Relaxed crystal structures

Mn3Se4 (I-42m), relaxed in r2SCAN:
{"group": "I-42m", "cell": {"a": 5.596, "c": 11.281}, "sites": [["Mn", "2a", 0, 0, 0], ["Mn", "4d", 0, 0.5, 0.25], ["Se", "8i", 0.2622, 0.2622, 0.1188]]}

Mn3Se4 (Fd-3m), relaxed in r2SCAN:
{"group": "Fd-3m", "origin": 2, "cell": {"a": 10.789}, "sites": [["Mn", "8a", 0.125, 0.125, 0.125], ["Mn", "16d", 0.5, 0.5, 0.5], ["Se", "32e", 0.2587, 0.2587, 0.2587]]}

Mn2Se3 (R-3c), relaxed in r2SCAN:
{"group": "R-3c", "cell": {"a": 6.49, "c": 17.363}, "sites": [["Mn", "12c", 0, 0, 0.1553], ["Se", "18e", 0.3113, 0, 0.25]]}

Mn2Se3 (P-6m2), relaxed in r2SCAN:
{"group": "P-6m2", "cell": {"a": 3.724, "c": 9.503}, "sites": [["Mn", "2h", "1/3", "2/3", 0.1732], ["Se", "1a", 0, 0, 0], ["Se", "2i", "2/3", "1/3", 0.308]]}
